Relaxed structures: CuGa3P2Se2

In CuGa3P2Se2, every Se atom was replaced by S or Te. Each began in the structure of CuGa3P2Se2, and the atoms and the lattice relaxed within its symmetry.

CuGa3P2Se2 (P-4m2), relaxed in HSE06 (our DFT code):
{"group": "P-4m2", "cell": {"a": 3.894, "c": 11.211}, "sites": [["Cu", "1a", 0, 0, 0], ["Ga", "1d", 0, 0, 0.5], ["Ga", "2f", 0.5, 0.5, 0.2587], ["P", "2g", 0, 0.5, 0.3789], ["Se", "2g", 0, 0.5, 0.8718]]}

CuGa3P2Se2 (P-4m2), relaxed in AM05 (VASP):
{"group": "P-4m2", "cell": {"a": 3.881, "c": 11.09}, "sites": [["Cu", "1a", 0, 0, 0], ["Ga", "1d", 0, 0, 0.5], ["Ga", "2f", 0.5, 0.5, 0.2573], ["P", "2g", 0, 0.5, 0.3781], ["Se", "2g", 0, 0.5, 0.8763]]}

CuGa3P2Se2 (P-4m2), relaxed in SG4 (VASP):
{"group": "P-4m2", "cell": {"a": 3.868, "c": 11.059}, "sites": [["Cu", "1a", 0, 0, 0], ["Ga", "1d", 0, 0, 0.5], ["Ga", "2f", 0.5, 0.5, 0.2575], ["P", "2g", 0, 0.5, 0.3781], ["Se", "2g", 0, 0.5, 0.8763]]}

CuGa3P2Se2 (P-4m2), relaxed in r2SCAN+D3(BJ) (GPAW):
{"group": "P-4m2", "cell": {"a": 3.879, "c": 11.117}, "sites": [["Cu", "1a", 0, 0, 0], ["Ga", "1d", 0, 0, 0.5], ["Ga", "2f", 0.5, 0.5, 0.2569], ["P", "2g", 0, 0.5, 0.3779], ["Se", "2g", 0, 0.5, 0.8751]]}

CuGa3P2Se2 (P-4m2), relaxed in WC (SIESTA):
{"group": "P-4m2", "cell": {"a": 3.906, "c": 11.187}, "sites": [["Cu", "1a", 0, 0, 0], ["Ga", "1d", 0, 0, 0.5], ["Ga", "2f", 0.5, 0.5, 0.2581], ["P", "2g", 0, 0.5, 0.3784], ["Se", "2g", 0, 0.5, 0.8754]]}

CuGa3P2S2 (P-4m2), relaxed in AM05 (VASP):
{"group": "P-4m2", "cell": {"a": 3.796, "c": 10.707}, "sites": [["Cu", "1a", 0, 0, 0], ["Ga", "1d", 0, 0, 0.5], ["Ga", "2f", 0.5, 0.5, 0.2443], ["P", "2g", 0, 0.5, 0.3716], ["S", "2g", 0, 0.5, 0.8819]]}

CuGa3P2S2 (P-4m2), relaxed in SG4 (VASP):
{"group": "P-4m2", "cell": {"a": 3.785, "c": 10.669}, "sites": [["Cu", "1a", 0, 0, 0], ["Ga", "1d", 0, 0, 0.5], ["Ga", "2f", 0.5, 0.5, 0.244], ["P", "2g", 0, 0.5, 0.3715], ["S", "2g", 0, 0.5, 0.8821]]}

CuGa3P2S2 (P-4m2), relaxed in r2SCAN+D3(BJ) (GPAW):
{"group": "P-4m2", "cell": {"a": 3.803, "c": 10.736}, "sites": [["Cu", "1a", 0, 0, 0], ["Ga", "1d", 0, 0, 0.5], ["Ga", "2f", 0.5, 0.5, 0.2443], ["P", "2g", 0, 0.5, 0.3715], ["S", "2g", 0, 0.5, 0.881]]}

CuGa3P2Te2 (P-4m2), relaxed in AM05 (VASP):
{"group": "P-4m2", "cell": {"a": 4.021, "c": 11.562}, "sites": [["Cu", "1a", 0, 0, 0], ["Ga", "1d", 0, 0, 0.5], ["Ga", "2f", 0.5, 0.5, 0.274], ["P", "2g", 0, 0.5, 0.3866], ["Te", "2g", 0, 0.5, 0.8702]]}

CuGa3P2Te2 (P-4m2), relaxed in SG4 (VASP):
{"group": "P-4m2", "cell": {"a": 4.006, "c": 11.521}, "sites": [["Cu", "1a", 0, 0, 0], ["Ga", "1d", 0, 0, 0.5], ["Ga", "2f", 0.5, 0.5, 0.2746], ["P", "2g", 0, 0.5, 0.3869], ["Te", "2g", 0, 0.5, 0.87]]}

CuGa3P2Te2 (P-4m2), relaxed in r2SCAN+D3(BJ) (GPAW):
{"group": "P-4m2", "cell": {"a": 4.015, "c": 11.565}, "sites": [["Cu", "1a", 0, 0, 0], ["Ga", "1d", 0, 0, 0.5], ["Ga", "2f", 0.5, 0.5, 0.2733], ["P", "2g", 0, 0.5, 0.3863], ["Te", "2g", 0, 0.5, 0.8693]]}

CuGa3P2Te2 (P-4m2), relaxed in WC (SIESTA):
{"group": "P-4m2", "cell": {"a": 4.045, "c": 11.655}, "sites": [["Cu", "1a", 0, 0, 0], ["Ga", "1d", 0, 0, 0.5], ["Ga", "2f", 0.5, 0.5, 0.2748], ["P", "2g", 0, 0.5, 0.387], ["Te", "2g", 0, 0.5, 0.8689]]}

CuGa3P2Te2 (P-4m2), held on the lattice of CuGa3P2Se2, relaxed in HSE06 (our DFT code):
{"group": "P-4m2", "cell": {"a": 3.894, "c": 11.212}, "sites": [["Cu", "1a", 0, 0, 0], ["Ga", "1d", 0, 0, 0.5], ["Ga", "2f", 0.5, 0.5, 0.2751], ["P", "2g", 0, 0.5, 0.3871], ["Te", "2g", 0, 0.5, 0.8681]]}

CuGa3P2Te2 (P-4m2), held on the lattice of CuGa3P2Se2, relaxed in PBEsol (our DFT code):
{"group": "P-4m2", "cell": {"a": 3.876, "c": 11.063}, "sites": [["Cu", "1a", 0, 0, 0], ["Ga", "1d", 0, 0, 0.5], ["Ga", "2f", 0.5, 0.5, 0.2749], ["P", "2g", 0, 0.5, 0.3868], ["Te", "2g", 0, 0.5, 0.8705]]}

CuGa3P2Te2 (P-4m2), held on the lattice of CuGa3P2Se2, relaxed in r2SCAN (our DFT code):
{"group": "P-4m2", "cell": {"a": 3.885, "c": 11.137}, "sites": [["Cu", "1a", 0, 0, 0], ["Ga", "1d", 0, 0, 0.5], ["Ga", "2f", 0.5, 0.5, 0.2751], ["P", "2g", 0, 0.5, 0.387], ["Te", "2g", 0, 0.5, 0.8694]]}

CuGa3P2Te2 (P-4m2), held on the lattice of CuGa3P2Se2, relaxed in AM05 (VASP):
{"group": "P-4m2", "cell": {"a": 3.881, "c": 11.09}, "sites": [["Cu", "1a", 0, 0, 0], ["Ga", "1d", 0, 0, 0.5], ["Ga", "2f", 0.5, 0.5, 0.275], ["P", "2g", 0, 0.5, 0.3869], ["Te", "2g", 0, 0.5, 0.8703]]}

CuGa3P2Te2 (P-4m2), held on the lattice of CuGa3P2Se2, relaxed in SG4 (VASP):
{"group": "P-4m2", "cell": {"a": 3.868, "c": 11.059}, "sites": [["Cu", "1a", 0, 0, 0], ["Ga", "1d", 0, 0, 0.5], ["Ga", "2f", 0.5, 0.5, 0.2756], ["P", "2g", 0, 0.5, 0.3872], ["Te", "2g", 0, 0.5, 0.8701]]}

CuGa3P2Te2 (P-4m2), held on the lattice of CuGa3P2Se2, relaxed in r2SCAN+D3(BJ) (GPAW):
{"group": "P-4m2", "cell": {"a": 3.879, "c": 11.117}, "sites": [["Cu", "1a", 0, 0, 0], ["Ga", "1d", 0, 0, 0.5], ["Ga", "2f", 0.5, 0.5, 0.2733], ["P", "2g", 0, 0.5, 0.3862], ["Te", "2g", 0, 0.5, 0.8703]]}
